Relaxed point defects in TiSi2 (Fddd)

Each is one defect in a periodic cell, named by the atoms that it adds and removes. Nearby atoms may have rearranged, and its site needn't be the most stable one. Unless it was free, the lattice is the bulk crystal's, which may come from another functional.

Fe in place of one Ti atom (FeSi32Ti15, net moment 1.9 μB), relaxed in r2SCAN:
48
Lattice="-4.7774 8.2286 0 -4.7774 -8.2286 0 4.7774 0 8.5234" pbc="T T T"
Si -1.796 -0.328 1.047
Si -6.553 2.392 1.046
Fe -4.176 -7.197 1.067
Si -4.175 -4.397 1.067
Ti -6.564 -3.083 1.07
Ti -1.786 -3.082 1.065
Si -4.175 -1.746 1.067
Si -6.553 -0.328 1.088
Ti -4.175 1.032 1.067
Si -1.797 2.391 1.088
Si -4.175 3.809 1.067
Si -4.175 6.461 1.067
Si -3.007 -6.472 3.158
Si -2.982 -3.819 3.196
Si -5.367 -2.367 3.203
Si -0.591 -2.347 3.196
Ti -2.961 -1.009 3.186
Si -5.378 0.32 3.199
Si -0.565 0.306 3.159
Si -2.972 1.743 3.199
Ti -5.389 3.072 3.186
Ti -0.586 3.099 3.204
Si -2.983 4.43 3.203
Ti -2.986 7.192 3.204
Ti -1.786 -7.201 5.329
Si -1.786 -4.42 5.329
Ti -4.173 -3.083 5.329
Ti 0.6 -3.083 5.329
Si -1.786 -1.746 5.329
Si -4.166 -0.298 5.334
Si 0.594 -0.298 5.324
Ti -1.786 1.035 5.329
Si -4.184 2.361 5.334
Si 0.611 2.361 5.324
Si -1.786 3.795 5.329
Si -1.786 6.497 5.329
Si -0.565 -6.472 7.5
Si -0.591 -3.819 7.462
Si 1.795 -2.367 7.455
Si -2.982 -2.347 7.462
Ti -0.611 -1.009 7.472
Si -3.008 0.307 7.5
Si 1.805 0.32 7.459
Si -0.6 1.743 7.459
Ti -2.986 3.1 7.454
Ti 1.816 3.072 7.472
Si -0.59 4.43 7.455
Ti -0.586 7.192 7.454

Fe in place of one Si atom (FeSi31Ti16, net moment 2.7 μB), relaxed in r2SCAN:
48
Lattice="-4.7774 8.2286 0 -4.7774 -8.2286 0 4.7774 0 8.5234" pbc="T T T"
Ti -4.18 -7.234 1.065
Fe -4.18 -4.511 1.065
Ti -6.572 -3.094 1.057
Ti -1.788 -3.094 1.074
Si -4.18 -1.858 1.065
Si -6.555 -0.315 1.067
Si -1.806 -0.315 1.064
Ti -4.18 1.034 1.065
Si -6.644 2.423 1.07
Si -1.717 2.423 1.061
Si -4.18 3.789 1.065
Si -4.18 6.474 1.065
Si -3.007 -6.456 3.19
Si -3.027 -3.808 3.194
Si -5.356 -2.402 3.187
Si -0.611 -2.379 3.196
Ti -2.992 -1.017 3.193
Si -5.372 0.319 3.194
Si -0.607 0.312 3.198
Si -2.973 1.753 3.179
Ti -5.378 3.082 3.191
Si -2.987 4.424 3.193
Ti -2.986 7.202 3.194
Ti -0.609 3.087 3.252
Ti -1.792 -7.191 5.327
Si -1.792 -4.404 5.327
Ti -4.181 -3.072 5.343
Ti 0.598 -3.072 5.311
Si -1.792 -1.732 5.327
Si -4.185 -0.308 5.324
Si 0.602 -0.308 5.33
Ti -1.792 1.04 5.327
Si -4.187 2.383 5.305
Si 0.604 2.383 5.35
Si -1.792 3.831 5.327
Si -1.792 6.494 5.327
Ti -2.974 3.087 7.403
Si -0.576 -6.456 7.464
Si -0.556 -3.808 7.46
Si -2.972 -2.379 7.458
Si 1.773 -2.402 7.467
Ti -0.591 -1.017 7.461
Si -2.976 0.312 7.457
Si 1.789 0.319 7.46
Si -0.61 1.753 7.475
Ti 1.795 3.082 7.463
Si -0.596 4.424 7.461
Ti -0.597 7.202 7.46
